Relaxed point defects in NaYW2O8 (C2/m)

Each is one defect in a periodic cell, named by the atoms that it adds and removes. Nearby atoms may have rearranged, and its site needn't be the most stable one. Unless it was free, the lattice is the bulk crystal's, which may come from another functional.

One O vacancy (Na8O63W16Y8, charge +2), loosely relaxed in r2SCAN:
95
Lattice="0 -10.6551 0 1.2254 0 11.5565 -9.2939 -5.3276 5.7601" pbc="T T T"
O -1.147 -10.47 0.789
O -1.335 -5.316 2.038
O -1.049 -2.366 2.039
W -2.162 -3.472 2.827
Na -4.128 -10.678 2.855
Na -0.179 -0.331 2.949
W -2.563 -6.77 3.13
O -3.357 -8.215 3.718
O -3.318 -2.49 3.728
O -3.364 -5.352 3.93
O -1.061 -6.734 4.199
O -5.959 -11.997 4.307
O -5.966 -9.344 4.314
O -1.156 -4.062 4.346
O -3.187 -10.683 5.027
O -0.735 -9.286 5.232
O -5.648 -3.975 5.24
O -0.722 -1.396 5.214
O -5.639 -6.743 5.28
W -7.106 -10.684 5.564
W -2.115 -5.265 5.716
Y -4.365 -12.704 5.804
Y -4.368 -8.649 5.819
W -1.585 -10.67 5.954
W -6.505 -5.362 5.97
O -7.969 -12.069 6.276
O -7.976 -9.309 6.283
O -2.969 -6.718 6.268
O -5.521 -10.68 6.527
O -3.03 -3.965 6.454
O -0.538 -5.332 6.576
O -7.682 -14.66 7.194
O -2.702 -12.005 7.229
O -2.721 -9.346 7.217
O -7.669 -6.671 7.211
O -0.646 -10.66 7.699
O -5.608 -5.343 7.719
O -5.411 -13.145 7.8
O -5.399 -8.205 7.821
O -0.447 -7.804 7.777
O -0.398 -2.822 7.81
W -6.539 -14.217 8.648
Na -8.42 -10.726 8.591
W -1.553 -8.883 8.644
Na -4.545 -10.697 8.712
W -6.504 -7.107 8.66
Na -3.539 -5.288 8.714
Na 0.437 -5.224 8.679
W -1.531 -1.759 8.672
O -7.665 -13.129 9.484
O -7.666 -8.154 9.502
O -2.672 -7.811 9.503
O -2.632 -2.863 9.522
O -2.423 -10.662 9.601
O -7.397 -5.322 9.591
O -0.377 -9.318 10.074
O -5.338 -6.651 10.088
O -5.345 -3.981 10.083
O -0.356 -1.319 10.123
O -7.557 -10.649 10.779
O -2.497 -5.377 10.82
O -5.057 -12.007 10.994
O -5.1 -9.26 10.987
O -0.055 -3.978 11.043
O -0.011 -6.742 11.108
W -6.451 -5.309 11.349
W -1.496 -10.622 11.367
Y -8.661 -12.783 11.537
Y -8.64 -8.535 11.54
Y -3.746 -7.429 11.518
Y -3.711 -3.204 11.506
W -5.954 -10.641 11.704
W -0.917 -5.356 11.741
O -2.454 -9.288 12.035
O -7.337 -14.596 12.056
O -2.314 -12.03 12.092
O -7.324 -6.692 12.063
O -4.862 -5.299 12.292
O -7.059 -11.988 12.967
O -7.062 -9.324 12.984
O -1.955 -6.829 12.957
O -2.097 -4.026 13.01
O -4.712 -13.427 13.532
O -5.001 -10.641 13.467
O -4.758 -7.815 13.557
Na -7.842 -5.539 14.344
W -5.878 -12.396 14.391
W -5.866 -8.89 14.413
Na -4.253 -4.798 14.524
O -6.947 -13.569 15.197
O -7.005 -7.819 15.26
O -6.792 -10.685 15.358
O -6.858 -5.366 16.533
Y -7.948 -13.98 17.142
Y -8.005 -7.413 17.267

One O vacancy (Na8O63W16Y8, charge +1, atomic moments summing to 0.8 μB), loosely relaxed in r2SCAN:
95
Lattice="0 -10.6551 0 1.2254 0 11.5565 -9.2939 -5.3276 5.7601" pbc="T T T"
O -1.162 -10.474 0.805
O -1.322 -5.285 1.994
O -1.042 -2.401 2.028
Na -4.114 -10.666 2.871
W -2.14 -3.514 2.859
Na -0.2 -0.34 2.953
W -2.536 -6.913 3.08
O -3.26 -8.396 3.716
O -3.303 -2.493 3.723
O -3.182 -5.267 3.869
O -5.962 -11.995 4.311
O -5.966 -9.338 4.314
O -1.089 -6.682 4.325
O -1.048 -4.009 4.338
O -3.182 -10.723 5.048
O -0.737 -9.294 5.25
O -5.668 -3.973 5.219
O -0.703 -1.391 5.236
O -5.652 -6.735 5.254
W -7.097 -10.681 5.57
W -2.105 -5.309 5.651
Y -4.341 -12.728 5.784
Y -4.346 -8.635 5.789
Y 0.596 -7.425 5.769
W -1.582 -10.678 5.97
W -6.522 -5.358 5.951
O -7.973 -12.059 6.283
O -7.971 -9.299 6.271
O -3.015 -6.7 6.284
O -3.008 -3.945 6.336
O -5.516 -10.672 6.527
O -0.539 -5.321 6.577
O -7.69 -14.654 7.19
O -2.703 -12.009 7.249
O -2.723 -9.347 7.222
O -7.669 -6.669 7.206
O -0.646 -10.661 7.719
O -5.615 -5.331 7.702
O -5.412 -13.148 7.788
O -5.388 -8.193 7.805
O -0.449 -7.807 7.787
O -0.392 -2.818 7.825
W -6.544 -14.212 8.642
Na -8.506 -10.824 8.627
W -6.495 -7.099 8.649
Na -4.548 -10.688 8.699
W -1.558 -8.883 8.651
Na -3.532 -5.254 8.676
Na 0.42 -5.195 8.686
W -1.533 -1.762 8.685
O -7.672 -13.122 9.477
O -7.638 -8.144 9.511
O -2.678 -7.808 9.504
O -2.638 -2.867 9.527
O -2.432 -10.66 9.608
O -7.403 -5.315 9.582
O -0.389 -9.314 10.088
O -5.336 -6.633 10.08
O -5.353 -3.972 10.078
O -0.366 -1.315 10.139
O -7.539 -10.656 10.774
O -2.522 -5.349 10.818
O -5.046 -12.01 11.001
O -5.095 -9.26 10.993
O -0.064 -3.984 11.005
O -0.058 -6.748 11.133
W -6.464 -5.299 11.345
W -1.508 -10.617 11.377
Y -8.652 -8.554 11.535
Y -3.751 -7.405 11.514
Y -3.707 -3.221 11.522
W -5.946 -10.646 11.708
W -0.935 -5.332 11.758
O -7.354 -14.587 12.043
O -2.458 -9.274 12.036
O -2.337 -12.019 12.096
O -7.328 -6.686 12.061
O -4.88 -5.288 12.295
O -7.056 -11.991 12.969
O -7.062 -9.329 12.985
O -2.055 -6.782 12.969
O -2.103 -4.01 13.003
O -4.733 -13.45 13.549
O -5 -10.646 13.474
O -4.775 -7.816 13.553
W -5.89 -12.403 14.402
W -5.874 -8.893 14.416
Na -7.833 -5.564 14.353
Na -4.075 -4.819 14.512
O -6.976 -13.544 15.229
O -7.016 -7.822 15.264
O -6.794 -10.681 15.361
O -6.886 -5.363 16.541
Y -7.983 -13.956 17.179
Y -8.024 -7.426 17.286

One Y vacancy (Na8O64W16Y7, charge -3), loosely relaxed in r2SCAN:
95
Lattice="0 -10.6551 0 1.2254 0 11.5565 -9.2939 -5.3276 5.7601" pbc="T T T"
O -1.249 -10.876 0.808
O -1.287 -5.398 1.918
O -1.013 -2.599 2.029
O -1.128 -8.331 2.201
Na -0.085 -10.268 2.647
Na -4.114 -10.655 2.833
W -2.164 -7.129 2.867
W -2.194 -3.578 2.898
O -3.38 -8.076 3.763
O -3.25 -2.427 3.753
O -3.079 -5.288 3.854
O -5.91 -9.32 4.243
O -1.012 -6.654 4.329
O -1.004 -4.014 4.347
O -5.984 -12.02 4.372
O -3.152 -10.633 4.964
O -0.696 -9.265 5.234
O -5.651 -3.97 5.195
O -0.712 -1.38 5.263
O -5.608 -6.704 5.365
W -7.082 -10.684 5.61
W -2.127 -5.327 5.595
Y -4.338 -12.741 5.765
Y -4.356 -8.572 5.776
W -1.584 -10.64 5.935
W -6.574 -5.304 5.948
O -7.894 -9.204 6.2
O -2.974 -6.713 6.316
O -3.008 -3.958 6.323
O -5.437 -10.616 6.487
O -0.539 -5.332 6.55
O -7.879 -11.876 6.577
O -7.565 -14.658 7.206
O -2.713 -11.986 7.175
O -2.738 -9.341 7.196
O -7.684 -6.641 7.253
O -0.66 -10.637 7.697
O -5.328 -13.114 7.82
O -5.395 -8.187 7.836
O -0.451 -7.835 7.789
O -5.579 -5.352 7.757
O -0.438 -2.823 7.777
W -6.476 -14.215 8.631
Na -8.488 -10.812 8.598
Na -4.56 -10.658 8.638
W -1.56 -1.749 8.643
W -1.591 -8.886 8.676
W -6.507 -7.078 8.665
Na 0.421 -5.472 8.712
Na -3.509 -5.338 8.668
O -7.616 -13.165 9.518
O -7.627 -8.152 9.532
O -2.739 -7.786 9.487
O -2.672 -2.858 9.472
O -2.487 -10.678 9.55
O -7.406 -5.311 9.612
O -0.502 -9.329 10.101
O -5.353 -6.659 10.132
O -5.328 -4.013 10.111
O -0.383 -1.311 10.054
O -0.188 -6.547 10.733
O -7.527 -10.66 10.758
O -2.627 -5.285 10.819
O -5.093 -12.042 10.993
O -5.058 -9.287 10.984
O -0.172 -3.875 11.106
W -1.492 -10.63 11.361
W -6.482 -5.314 11.373
Y -8.68 -12.74 11.534
Y -8.68 -8.574 11.535
Y -3.727 -7.413 11.544
Y -3.711 -3.243 11.53
W -5.939 -10.655 11.712
W -0.984 -5.353 11.698
O -2.459 -12.03 11.944
O -7.353 -6.708 12.046
O -7.37 -14.593 12.073
O -2.416 -9.296 12.112
O -4.913 -5.306 12.342
O -2.082 -6.692 12.935
O -7.054 -11.984 12.978
O -7.063 -9.345 12.961
O -2.157 -3.991 13.064
O -4.683 -13.402 13.546
O -4.988 -10.617 13.453
O -4.818 -7.756 13.553
W -5.903 -12.458 14.44
W -5.871 -8.908 14.41
Na -3.955 -5.297 14.472
Na -7.982 -15.603 14.664
O -6.936 -13.665 15.105
O -7.054 -7.93 15.278
O -6.779 -10.729 15.389
O -6.817 -5.551 16.5
Y -8.067 -7.404 17.312

One W vacancy (Na8O64W15Y8, charge -6), loosely relaxed in r2SCAN:
95
Lattice="0 -10.6551 0 1.2254 0 11.5565 -9.2939 -5.3276 5.7601" pbc="T T T"
O -1.004 -10.662 0.683
O -1.246 -5.329 1.958
O -1.12 -8.271 2.185
O -1.12 -2.394 2.189
Na -4.142 -10.639 2.823
Na -0.157 -10.662 2.898
W -2.21 -7.118 2.896
W -2.221 -3.538 2.902
O -3.396 -8.11 3.774
O -3.397 -2.539 3.782
O -3.111 -5.325 3.869
O -5.958 -11.913 4.143
O -5.96 -9.4 4.142
Na -5.891 -5.333 4.216
O -1.034 -6.656 4.361
O -1.033 -4 4.364
O -3.213 -10.648 4.898
O -0.772 -9.285 5.258
O -0.774 -1.367 5.255
O -6.195 -14.172 5.408
W -7.103 -10.656 5.444
O -6.197 -7.148 5.41
Y -8.422 -14.221 5.557
Y -8.43 -7.1 5.559
W -2.148 -5.328 5.593
Y 0.608 -7.483 5.745
Y -4.617 -12.939 5.775
Y -4.613 -8.375 5.77
Y 0.608 -3.17 5.75
W -1.725 -10.654 5.915
O -7.947 -12.004 6.214
O -7.949 -9.316 6.23
O -3.058 -6.685 6.314
O -3.06 -3.975 6.323
O -5.537 -10.658 6.419
O -0.559 -5.33 6.552
O -2.78 -11.979 7.195
O -2.776 -9.327 7.198
O -7.864 -14.639 7.614
O -7.861 -6.682 7.613
O -0.722 -10.655 7.683
O -0.457 -7.82 7.769
O -0.464 -2.829 7.762
O -5.39 -13.115 7.942
O -5.39 -8.211 7.942
O -5.6 -5.334 8.075
Na -8.444 -10.558 8.526
Na -4.485 -10.641 8.507
W -1.567 -8.911 8.642
W -1.572 -1.743 8.64
W -6.473 -14.322 8.712
W -6.467 -6.997 8.71
Na 0.349 -5.385 8.719
Na -3.478 -5.269 8.688
O -2.677 -7.795 9.484
O -2.683 -2.866 9.477
O -2.454 -10.655 9.587
O -7.505 -13.217 9.742
O -7.509 -8.105 9.736
O -7.419 -5.331 9.848
O -0.386 -9.324 10.03
O -0.389 -1.337 10.027
O -5.335 -6.668 10.313
O -5.329 -3.998 10.31
O -7.476 -10.66 10.58
O -2.515 -5.322 10.781
O -4.961 -12.021 10.907
O -4.959 -9.298 10.904
O -0.062 -6.669 10.933
O -0.06 -3.968 10.958
W -1.349 -10.657 11.344
W -5.913 -10.658 11.529
Y -3.649 -7.371 11.531
W -6.413 -5.33 11.517
Y -3.65 -3.284 11.532
W -0.88 -5.325 11.712
O -2.288 -12.02 12.043
O -2.286 -9.297 12.048
O -7.35 -14.627 12.25
O -7.353 -6.686 12.252
O -4.822 -5.332 12.446
O -7.021 -11.948 12.798
O -7.02 -9.367 12.795
O -2.034 -6.683 12.956
O -2.041 -3.973 12.964
O -4.967 -10.658 13.333
O -4.705 -13.44 13.458
O -4.706 -7.876 13.456
Na -7.93 -5.334 14.167
W -5.855 -12.369 14.259
W -5.859 -8.945 14.257
O -7.068 -13.397 15.009
O -7.069 -7.915 15.007
O -6.824 -10.655 15.234
O -6.933 -5.333 16.07

One W vacancy (Na8O64W15Y8, charge -5, atomic moments summing to 0.8 μB), loosely relaxed in r2SCAN:
95
Lattice="0 -10.6551 0 1.2254 0 11.5565 -9.2939 -5.3276 5.7601" pbc="T T T"
O -1.135 -10.758 0.778
O -1.227 -5.326 1.937
O -1.057 -8.223 2.032
O -1.04 -2.507 2.128
Na -4.135 -10.489 2.835
W -2.125 -7.114 2.828
Na -0.131 -10.815 2.906
W -2.233 -3.55 2.91
O -3.307 -8.143 3.684
O -3.073 -5.295 3.834
O -3.33 -2.473 3.794
Na -6.015 -5.375 4.006
O -5.923 -11.862 4.169
O -5.954 -9.304 4.217
O -1.013 -6.676 4.325
O -1.015 -4.003 4.37
O -3.185 -10.556 4.947
O -5.962 -7.213 5.247
O -0.764 -1.366 5.228
O -6.189 -14.252 5.33
O -0.733 -9.283 5.308
W -7.078 -10.629 5.489
Y -8.415 -14.3 5.565
Y -9.027 -7.223 5.641
W -2.121 -5.347 5.571
Y -4.641 -13.004 5.754
Y -4.358 -8.576 5.786
W -1.673 -10.663 5.947
O -7.909 -12.023 6.17
O -7.958 -9.279 6.239
O -3.01 -6.746 6.232
O -3.061 -4.022 6.33
O -5.515 -10.663 6.463
O -0.546 -5.363 6.542
O -2.766 -11.983 7.19
O -2.735 -9.335 7.249
O -7.788 -6.731 7.426
O -7.889 -14.671 7.623
O -0.7 -10.671 7.718
O -0.422 -7.844 7.803
O -0.47 -2.819 7.759
O -5.385 -13.17 7.904
O -5.356 -8.171 7.85
O -5.601 -5.344 8.047
Na -8.466 -9.939 8.507
Na -4.51 -10.802 8.578
W -6.458 -6.988 8.617
Na -3.486 -4.989 8.64
W -1.578 -1.749 8.638
W -6.506 -14.323 8.711
W -1.541 -8.908 8.7
Na 0.436 -5.799 8.683
O -2.642 -7.795 9.537
O -2.717 -2.842 9.471
O -2.459 -10.645 9.6
O -7.486 -13.211 9.749
O -7.556 -8.077 9.652
O -7.424 -5.338 9.8
O -0.388 -9.33 10.114
O -0.43 -1.352 10.075
O -5.369 -6.692 10.29
O -5.328 -4.022 10.277
O -7.481 -10.612 10.616
O -0.053 -6.552 10.834
O -2.521 -5.253 10.774
O -4.995 -12.011 10.921
O -4.961 -9.281 10.948
O -0.063 -3.836 11.112
W -1.447 -10.648 11.379
Y -8.667 -12.793 11.497
Y -8.652 -8.503 11.503
W -6.427 -5.349 11.482
Y -3.69 -3.28 11.545
W -5.919 -10.637 11.57
Y -3.692 -7.335 11.551
W -0.895 -5.285 11.705
O -2.39 -12.019 12.035
O -2.347 -9.286 12.105
O -7.337 -14.631 12.212
O -7.374 -6.692 12.231
O -4.841 -5.34 12.435
O -7.019 -11.933 12.841
O -7.019 -9.335 12.837
O -1.999 -6.649 12.902
O -2.077 -3.951 13.003
O -4.976 -10.63 13.38
O -4.707 -13.435 13.491
O -4.755 -7.833 13.507
Na -7.905 -5.461 14.208
W -5.832 -12.348 14.298
W -5.903 -8.908 14.318
O -7.06 -13.371 15.047
O -7.111 -7.904 15.101
O -6.796 -10.624 15.27
O -7.05 -5.504 16.217

One interstitial O atom (Na8O65W16Y8, charge -2), loosely relaxed in r2SCAN:
97
Lattice="0 -10.6551 0 1.2254 0 11.5565 -9.2939 -5.3276 5.7601" pbc="T T T"
O -1.035 -8.152 1.999
O -1.254 -5.296 1.953
O -1.021 -2.426 2.038
Na -0.227 -10.809 2.917
Na -4.071 -10.743 2.855
W -2.139 -7.081 2.874
W -2.15 -3.51 2.879
O -3.249 -8.157 3.737
O -3.269 -2.424 3.729
O -3.038 -5.294 3.807
O -5.93 -11.943 4.341
O -5.935 -9.298 4.349
O -0.963 -6.618 4.287
O -0.977 -3.947 4.299
O -3.169 -10.65 5.123
O -0.634 -1.262 5.126
O -0.762 -9.207 5.198
O -5.608 -6.676 5.209
O -5.626 -3.922 5.199
W -7.07 -10.637 5.614
W -2.086 -5.305 5.558
Y -4.249 -12.678 5.787
Y -4.267 -8.599 5.78
W -6.507 -5.307 5.893
W -1.492 -10.627 6.017
O -3.002 -3.944 6.231
O -7.971 -12.006 6.295
O -7.944 -9.252 6.317
O -2.936 -6.696 6.269
O -0.478 -5.275 6.446
O -5.503 -10.656 6.584
O -7.645 -14.624 7.157
O -2.515 -12.138 7.227
O -7.645 -6.613 7.164
O -2.728 -9.283 7.266
O -0.581 -10.361 7.628
O 0 -2.347 7.584
O -5.35 -8.092 7.729
O -5.574 -5.29 7.67
O -5.368 -13.128 7.764
O -0.442 -7.663 7.801
W -6.504 -14.202 8.611
Na -8.435 -10.463 8.617
W -6.46 -7.043 8.607
W -1.538 -8.794 8.656
Na 0.354 -5.502 8.669
Na -3.398 -5.392 8.662
O -1.465 -4.135 8.69
W -1.511 -2.374 8.659
Na -4.329 -11.244 8.787
O -7.588 -8.145 9.43
O -7.603 -13.118 9.483
O -2.62 -7.662 9.529
O -7.379 -5.296 9.538
O -3.088 -2.396 9.645
O -2.489 -10.368 9.695
O -0.346 -9.291 10.062
O -5.294 -6.622 10.05
O -5.337 -3.971 10.064
O -0.538 -1.498 10.068
O -7.487 -10.603 10.759
O -2.584 -5.253 10.866
O -0.118 -6.678 11.019
O -5.118 -12.015 11.097
O -5.019 -9.235 11.067
O -0.053 -3.926 11.134
W -1.573 -10.611 11.303
W -6.415 -5.262 11.311
Y -8.676 -12.72 11.527
Y 1.212 -8.6 11.52
Y -8.627 -8.497 11.491
Y -3.691 -7.384 11.546
Y 1.198 -2.025 11.536
Y -3.721 -3.168 11.552
W -5.943 -10.591 11.752
W -0.975 -5.304 11.755
O -7.34 -14.568 12.008
O -7.23 -6.693 11.964
O -2.42 -11.939 12.145
O -2.317 -9.22 12.148
O 0.108 -10.66 12.188
O -4.868 -5.278 12.301
O -7.059 -11.947 13.012
O -7.022 -9.294 13.001
O -2.093 -6.616 13.011
O -2.095 -3.945 13.022
O -4.978 -10.622 13.527
O -4.765 -13.472 13.62
O -4.758 -7.784 13.594
Na -8.021 -5.89 14.274
Na -3.921 -5.151 14.447
W -5.883 -12.371 14.453
W -5.861 -8.873 14.456
O -7.002 -13.417 15.327
O -6.999 -7.801 15.306
O -6.78 -10.618 15.397
O -6.847 -5.319 16.479

One interstitial O atom (Na8O65W16Y8, charge -1, atomic moments summing to 0.9 μB), loosely relaxed in r2SCAN:
97
Lattice="0 -10.6551 0 1.2254 0 11.5565 -9.2939 -5.3276 5.7601" pbc="T T T"
O -1.137 -10.634 0.734
O -1.248 -5.299 1.95
O -1.032 -8.145 2.007
O -1.016 -2.446 2.037
Na -0.195 -10.805 2.901
Na -4.097 -10.739 2.855
W -2.146 -7.077 2.873
W -2.144 -3.531 2.876
O -3.26 -8.156 3.73
O -3.269 -2.455 3.728
O -3.043 -5.303 3.806
O -5.934 -11.953 4.319
O -5.925 -9.305 4.33
O -0.98 -6.637 4.308
O -0.977 -3.97 4.308
O -3.149 -10.638 5.024
O -0.666 -1.306 5.145
O -5.633 -6.689 5.223
O -5.65 -3.934 5.202
O -0.707 -9.232 5.282
W -7.058 -10.643 5.593
W -2.104 -5.314 5.566
Y -4.313 -12.718 5.753
Y -4.287 -8.586 5.775
Y -9.268 -7.385 5.761
W -6.521 -5.317 5.916
W -1.546 -10.647 5.967
O -3.011 -3.944 6.238
O -7.947 -12.014 6.287
O -7.925 -9.259 6.31
O -2.97 -6.692 6.28
O -5.479 -10.66 6.547
O -0.513 -5.3 6.496
O -7.654 -14.633 7.178
O -2.644 -12.038 7.174
O -2.7 -9.312 7.223
O -7.645 -6.624 7.191
O -0.66 -10.628 7.72
O -5.352 -8.118 7.748
O -5.581 -5.298 7.682
O -0.058 -2.447 7.665
O -5.377 -13.132 7.774
O -0.419 -7.787 7.796
W -6.514 -14.202 8.629
Na -8.435 -10.497 8.617
W -6.453 -7.06 8.627
Na -3.41 -5.188 8.599
O -1.424 -3.743 8.648
W -1.536 -8.871 8.658
Na 0.356 -5.301 8.7
W -1.542 -1.869 8.668
Na -4.459 -11.174 8.788
O -7.612 -13.116 9.496
O -7.585 -8.148 9.46
O -2.638 -7.772 9.517
O -2.414 -10.605 9.606
O -7.379 -5.298 9.56
O -3.008 -2.462 9.623
O -0.363 -9.306 10.094
O -5.3 -6.622 10.064
O -5.338 -3.968 10.075
O -0.426 -1.375 10.142
O -7.496 -10.609 10.77
O -2.541 -5.269 10.797
O -5.026 -9.243 11.035
O -0.088 -6.678 11.019
O -5.094 -12.014 11.066
O -0.041 -3.93 11.099
W -6.428 -5.271 11.327
W -1.518 -10.632 11.352
Y -8.666 -12.706 11.541
Y -8.636 -8.526 11.5
Y -3.692 -7.37 11.527
Y -3.717 -3.187 11.556
W -5.929 -10.598 11.741
W -0.956 -5.305 11.742
O -7.326 -14.571 12.037
O -2.355 -9.221 12.049
O -7.271 -6.685 11.998
O -2.401 -11.952 12.161
O -4.858 -5.288 12.292
O -7.057 -11.948 13.003
O -7.02 -9.293 12.991
O -2.085 -6.623 12.991
O -2.086 -3.96 13.003
O -4.978 -10.627 13.506
O -4.771 -13.478 13.6
O -4.747 -7.79 13.573
Na -7.9 -5.83 14.291
W -5.895 -12.388 14.438
W -5.85 -8.872 14.439
Na -3.92 -5.164 14.442
O -7.001 -13.443 15.317
O -6.981 -7.799 15.296
O -6.772 -10.623 15.385
O -6.874 -5.329 16.518
Y -8.066 -13.909 17.292

One interstitial Na atom (Na9O64W16Y8, charge +1), loosely relaxed in r2SCAN:
97
Lattice="0 -10.6551 0 1.2254 0 11.5565 -9.2939 -5.3276 5.7601" pbc="T T T"
Y -0.008 -8.576 0.035
Y -0.013 -2.103 0.038
O -1.167 -10.674 0.754
O -1.285 -5.344 1.944
O -1.06 -8.192 2.039
O -1.061 -2.49 2.041
Na -4.073 -10.664 2.87
Na -0.222 -10.663 2.907
W -2.184 -7.109 2.882
W -2.185 -3.572 2.884
O -3.3 -8.185 3.738
O -3.296 -2.491 3.741
O -3.08 -5.341 3.834
O -5.907 -11.974 4.324
O -5.909 -9.357 4.327
O -1.016 -6.667 4.318
O -1.018 -4.018 4.322
O -3.15 -10.662 5.007
O -0.7 -9.285 5.242
O -5.675 -6.712 5.221
O -5.672 -3.955 5.238
O -0.704 -1.394 5.241
W -7.075 -10.664 5.611
W -2.147 -5.339 5.588
Y 0.602 -7.382 5.729
Y 0.601 -3.307 5.725
Y -4.331 -12.752 5.77
Y -4.332 -8.579 5.769
W -1.567 -10.666 5.944
W -6.561 -5.336 5.919
O -7.946 -12.038 6.326
O -7.944 -9.292 6.325
O -3.008 -6.718 6.308
O -3.002 -3.96 6.312
O -5.485 -10.668 6.542
O -0.546 -5.347 6.526
O -7.681 -14.665 7.198
O -2.725 -11.98 7.214
O -2.718 -9.344 7.216
O -7.678 -6.666 7.19
O -0.624 -10.667 7.712
O -5.626 -5.339 7.697
O -5.382 -13.149 7.793
O -5.383 -8.19 7.793
O -0.423 -7.868 7.811
O -0.442 -2.804 7.799
W -6.511 -14.224 8.63
Na -8.465 -10.747 8.587
W -6.51 -7.107 8.625
Na -3.528 -5.327 8.638
Na -4.609 -10.637 8.695
W -1.616 -8.894 8.669
Na 0.431 -5.427 8.691
W -1.631 -1.787 8.668
O -7.63 -13.14 9.484
O -7.629 -8.18 9.489
O -2.711 -7.793 9.505
O -2.723 -2.891 9.502
O -2.462 -10.667 9.57
O -7.415 -5.337 9.573
O -0.409 -9.325 10.095
O -5.351 -6.667 10.079
O -5.353 -4.01 10.083
O -0.413 -1.36 10.089
O -7.518 -10.666 10.778
O -2.572 -5.337 10.798
O -5.067 -12.043 11.036
O -5.064 -9.294 11.034
O -0.108 -6.716 11.027
O -0.106 -3.961 11.038
W -6.47 -5.343 11.307
W -1.514 -10.669 11.358
Y -3.737 -7.409 11.551
Y -3.737 -3.277 11.556
W -5.942 -10.668 11.738
W -0.982 -5.34 11.739
O -7.349 -14.607 12.015
O -2.404 -12.044 12.047
O -2.399 -9.292 12.048
O -7.352 -6.732 12.01
O -4.91 -5.346 12.29
O -7.055 -12.006 13.016
O -7.053 -9.323 13.016
O -2.12 -6.671 12.999
O -2.118 -4.01 13.001
O -4.976 -10.669 13.506
O -4.782 -13.526 13.591
O -4.773 -7.817 13.593
Na -8.023 -14.724 14.098
Na -8.064 -6.644 14.084
W -5.834 -12.39 14.453
W -5.841 -8.94 14.455
Na -3.956 -5.398 14.464
O -6.972 -13.4 15.381
O -6.764 -10.661 15.401
O -6.961 -7.914 15.385
O -6.914 -5.324 16.513

One interstitial Y atom (Na8O64W16Y9, charge +3), loosely relaxed in r2SCAN:
97
Lattice="0 -10.6551 0 1.2254 0 11.5565 -9.2939 -5.3276 5.7601" pbc="T T T"
O -1.119 -10.661 0.778
O -1.166 -5.317 1.905
O -1.002 -8.114 1.982
O -0.945 -2.533 2.018
Na -4.096 -10.53 2.858
W -2.188 -7.106 2.864
W -2.148 -3.564 2.861
Na -0.159 -0.265 2.957
O -3.271 -8.224 3.699
O -3.246 -2.464 3.698
O -3.002 -5.333 3.772
O -5.906 -12.002 4.271
O -5.896 -9.35 4.286
O -0.963 -6.687 4.286
O -0.945 -3.995 4.291
O -3.184 -10.67 5.048
O -5.614 -3.975 5.214
O -0.752 -9.274 5.327
O -5.641 -6.717 5.254
O -0.733 -1.389 5.283
W -7.022 -10.667 5.488
W -2.052 -5.348 5.552
Y -4.288 -12.815 5.681
Y -4.302 -8.543 5.742
W -6.504 -5.333 5.946
W -1.607 -10.671 5.986
O -7.912 -12.046 6.187
O -7.882 -9.281 6.205
O -2.932 -3.964 6.25
O -2.941 -6.723 6.254
O -0.478 -5.358 6.504
O -5.463 -10.693 6.558
O -7.559 -14.586 7.207
O -7.595 -6.654 7.222
O -2.795 -11.974 7.304
O -2.81 -9.393 7.328
O -5.529 -5.318 7.719
O -0.681 -10.701 7.761
O -0.428 -7.844 7.804
O -0.396 -2.92 7.821
O -5.308 -13.017 7.907
O -5.351 -8.267 7.852
Na -8.612 -11.975 8.274
Na -8.584 -9.396 8.318
Y -4.425 -10.93 8.619
Na -3.377 -5.334 8.611
W -6.408 -14.254 8.682
W -1.545 -8.875 8.692
W -6.38 -7.052 8.662
Na 0.436 -5.196 8.696
W -1.438 -1.79 8.672
O -2.632 -7.773 9.533
O -2.656 -2.782 9.504
O -7.538 -13.248 9.604
O -2.483 -10.642 9.649
O -7.555 -8.014 9.584
O -7.324 -5.296 9.599
O -0.397 -9.353 10.116
O -5.246 -6.623 10.088
O -5.249 -4.003 10.107
O -0.374 -1.331 10.119
O -4.981 -11.921 10.731
O -7.449 -10.602 10.682
O -2.479 -5.286 10.772
O -5.009 -9.256 10.935
O -0.043 -6.713 10.987
O -0.008 -3.947 10.984
W -1.486 -10.644 11.427
W -6.424 -5.323 11.378
Y -8.631 -8.569 11.546
Y -3.641 -3.271 11.53
Y -8.666 -12.757 11.569
Y -3.672 -7.365 11.563
W -5.886 -10.634 11.651
W -0.883 -5.322 11.7
O -7.311 -14.622 12.108
O -2.365 -12.034 12.085
O -2.363 -9.278 12.131
O -7.294 -6.703 12.067
O -4.835 -5.33 12.314
O -6.955 -12.004 12.872
O -6.997 -9.329 12.939
O -2.046 -6.63 12.969
O -2.031 -3.998 12.971
O -4.943 -10.668 13.404
O -4.7 -13.515 13.538
O -4.71 -7.82 13.556
Na -7.77 -5.119 14.316
W -5.832 -12.433 14.36
W -5.84 -8.89 14.384
Na -3.933 -5.16 14.471
O -6.969 -13.508 15.201
O -6.956 -7.824 15.249
O -6.732 -10.671 15.315
O -6.865 -5.317 16.56
Y -8.028 -13.934 17.255
Y -7.992 -7.38 17.257
